Relaxed point defects in Ag8Ru8O27 (R3m)

Each is one defect in a periodic cell, named by the atoms that it adds and removes. Nearby atoms may have rearranged, and its site needn't be the most stable one. Unless it was free, the lattice is the bulk crystal's, which may come from another functional.

One O vacancy (Ag24O80Ru24, net moment 37.9 μB), relaxed in r2SCAN:
128
Lattice="10.7283 -6.194 0 -10.7283 -6.194 0 7.1522 4.1293 -11.6453" pbc="T T T"
O 1.375 -4.918 -11.306
O 5.776 -4.923 -11.306
O 8.554 -4.947 -11.346
O -0.007 -2.507 -11.346
O 7.157 -2.544 -11.306
O 14.305 -2.542 -11.311
O 2.173 1.255 -11.349
O 4.951 1.271 -11.311
O 9.353 1.27 -11.306
O 4.989 -7.012 -9.96
O 3.579 -4.566 -9.953
O 10.727 -4.569 -9.991
O -1.408 -0.813 -9.977
O 1.406 -0.814 -9.991
O 5.741 -0.82 -9.963
O 8.564 -0.812 -9.953
O 12.889 -0.812 -9.963
O 7.15 1.633 -9.96
Ru 1.79 -5.16 -9.453
Ru 5.364 -5.168 -9.452
Ru 8.948 -5.166 -9.465
Ru 0.001 -2.056 -9.465
Ru 7.155 -2.064 -9.453
Ru 14.3 -2.061 -9.458
Ru 1.779 1.027 -9.471
Ru 5.365 1.027 -9.458
Ru 8.935 1.035 -9.452
Ag -3.582 -2.068 -9.382
Ag 3.582 -2.071 -9.383
Ag 10.726 -2.057 -9.383
O -0.001 -5.729 -9.002
O 7.153 -5.74 -9.015
O -1.394 -3.323 -9.015
O 1.395 -3.323 -9.017
O 5.767 -3.33 -9.002
O 8.548 -3.325 -9.017
O 12.907 -3.324 -9.021
O 3.575 0.452 -9.021
O 4.96 2.864 -9.004
O 3.568 -7.742 -7.654
O 9.395 -5.417 -7.662
O 0.006 -1.543 -7.662
O 1.336 0.771 -7.67
O 5.807 0.767 -7.654
O -2.239 -5.408 -7.645
O 2.234 -5.417 -7.646
O 4.925 -5.429 -7.645
O 7.154 -1.551 -7.646
O -3.584 -2.069 -7.092
O 3.578 -2.062 -7.092
O 10.732 -2.065 -7.092
Ru 0.001 0 -6.556
Ag 0.001 -6.198 -6.51
Ru 3.575 -6.194 -6.548
Ag 7.15 -6.202 -6.514
Ag -5.373 -3.102 -6.539
Ag -1.796 -3.095 -6.514
Ag 1.793 -3.092 -6.513
Ag 5.361 -3.094 -6.51
Ag 8.947 -3.095 -6.513
Ag 12.52 -3.1 -6.543
Ag 3.575 0.005 -6.543
Ru 7.151 -0.001 -6.548
O 3.572 2.063 -5.985
O 0 -4.127 -5.888
O 7.154 -4.131 -5.888
O -2.222 -6.974 -5.452
O 3.578 -4.631 -5.452
O -1.355 -0.783 -5.46
O 2.242 -6.985 -5.439
O 4.904 -6.989 -5.439
O -3.6 -4.646 -5.439
O 10.749 -4.644 -5.444
O 1.353 -0.757 -5.444
O 5.8 -0.76 -5.439
O 1.395 -9.065 -4.067
O 0.002 -6.653 -4.068
O 7.149 -6.654 -4.073
O -4.974 -2.872 -4.067
O -2.188 -2.87 -4.073
O 2.184 -2.866 -4.071
O 4.968 -2.866 -4.068
O 9.338 -2.87 -4.071
O 3.576 -0.453 -4.067
Ag 0 -4.129 -3.73
Ag 7.153 -4.13 -3.73
Ru -1.796 -7.222 -3.638
Ru 1.794 -7.228 -3.634
Ru 5.357 -7.228 -3.635
Ag -7.154 -4.13 -3.639
Ru -3.581 -4.135 -3.635
Ru 3.576 -4.139 -3.638
Ru 10.732 -4.135 -3.638
Ru -1.78 -1.028 -3.644
Ru 1.785 -1.026 -3.638
Ru 5.366 -1.026 -3.634
O -3.578 -7.791 -3.183
O -2.193 -5.394 -3.184
O 2.192 -5.397 -3.183
O 4.96 -5.396 -3.184
O 9.345 -5.395 -3.19
O 0 -1.598 -3.19
O 3.576 -7.841 -3.107
O -5.002 -5.371 -3.107
O 1.425 0.823 -3.111
O -0.021 -9.866 -1.769
O -5.754 -7.47 -1.767
O -1.414 -7.443 -1.757
O 1.383 -7.442 -1.767
O 5.771 -7.44 -1.77
O -3.557 -3.671 -1.77
O 3.576 -3.698 -1.757
O 2.173 -1.279 -1.769
O -2.161 -1.248 -1.762
O 0 -4.13 -1.641
O 7.152 -4.129 -1.641
Ag 3.576 -8.554 -0.838
Ag 8.896 -5.138 -0.752
Ag -8.678 -5.011 -0.84
Ag -5.62 -5.014 -0.838
Ag -0.001 -2.115 -0.752
Ag -3.575 -8.31 -0.747
Ru -0.007 -8.257 -0.728
Ag -1.743 -5.139 -0.75
Ag 1.744 -5.135 -0.747
Ag 5.407 -5.134 -0.75
Ru -3.569 -2.06 -0.731
Ru 3.574 -2.071 -0.728
